Relaxed crystal structures

Ni2GaSb2 (P-3m1), relaxed in r2SCAN:
{"group": "P-3m1", "cell": {"a": 3.961, "c": 7.496}, "sites": [["Ga", "1a", 0, 0, 0], ["Ni", "2d", "1/3", "2/3", 0.0911], ["Sb", "2d", "1/3", "2/3", 0.7294]]}

Ni2Ga2Sb (P3m1), relaxed in r2SCAN:
{"group": "P3m1", "cell": {"a": 4.145, "c": 5.164}, "sites": [["Ga", "1a", 0, 0, 0], ["Ni", "1b", "1/3", "2/3", 0.113], ["Ni", "1c", "2/3", "1/3", 0.8011], ["Sb", "1b", "1/3", "2/3", 0.6083], ["Ga", "1c", "2/3", "1/3", 0.2858]]}

Ni2Ga3Sb (R3m), relaxed in r2SCAN:
{"group": "R3m", "cell": {"a": 4.069, "c": 20.265}, "sites": [["Ni", "3a", 0, 0, 0], ["Ni", "3a", 0, 0, 0.5027], ["Sb", "3a", 0, 0, 0.1243], ["Ga", "3a", 0, 0, 0.3638], ["Ga", "3a", 0, 0, 0.6244], ["Ga", "3a", 0, 0, 0.8822]]}

NiGaSn (R-3m), relaxed in r2SCAN:
{"group": "R-3m", "cell": {"a": 4.193, "c": 20.424}, "sites": [["Ni", "6c", 0, 0, 0.253], ["Ga", "6c", 0, 0, 0.3706], ["Sn", "6c", 0, 0, 0.1197]]}

NiGaSn (R-3m), relaxed in PBEsol:
{"group": "R-3m", "cell": {"a": 4.182, "c": 20.359}, "sites": [["Ni", "6c", 0, 0, 0.253], ["Ga", "6c", 0, 0, 0.3708], ["Sn", "6c", 0, 0, 0.1198]]}

NiGaSb (R-3m), relaxed in r2SCAN:
{"group": "R-3m", "cell": {"a": 4.224, "c": 20.815}, "sites": [["Ni", "6c", 0, 0, 0.2524], ["Ga", "6c", 0, 0, 0.3681], ["Sb", "6c", 0, 0, 0.1168]]}

CaNiGa (P63/mmc), relaxed in r2SCAN:
{"group": "P6_3/mmc", "cell": {"a": 4.093, "c": 8.28}, "sites": [["Ca", "2a", 0, 0, 0], ["Ni", "2c", "1/3", "2/3", 0.25], ["Ga", "2d", "1/3", "2/3", 0.75]]}

Ni2GaSn2 (P-3m1), relaxed in r2SCAN:
{"group": "P-3m1", "cell": {"a": 4.245, "c": 5.369}, "sites": [["Ga", "1a", 0, 0, 0], ["Ni", "2d", "1/3", "2/3", 0.1548], ["Sn", "2d", "1/3", "2/3", 0.665]]}

Ni2Tl2Ga (P-3m1), relaxed in r2SCAN:
{"group": "P-3m1", "cell": {"a": 4.094, "c": 6.77}, "sites": [["Ga", "1a", 0, 0, 0], ["Ni", "2d", "1/3", "2/3", 0.0609], ["Tl", "2d", "1/3", "2/3", 0.6628]]}

Ni2Tl3 (P-3m1), relaxed in r2SCAN:
{"group": "P-3m1", "cell": {"a": 4.573, "c": 5.387}, "sites": [["Tl", "1a", 0, 0, 0], ["Ni", "2d", "1/3", "2/3", 0.1242], ["Tl", "2d", "1/3", "2/3", 0.6372]]}

NiGaSn (P4/nmm), relaxed in r2SCAN:
{"group": "P4/nmm", "origin": 2, "cell": {"a": 4.226, "c": 5.839}, "sites": [["Ga", "2a", 0.75, 0.25, 0], ["Sn", "2b", 0.75, 0.25, 0.5], ["Ni", "2c", 0.25, 0.25, 0.2289]]}
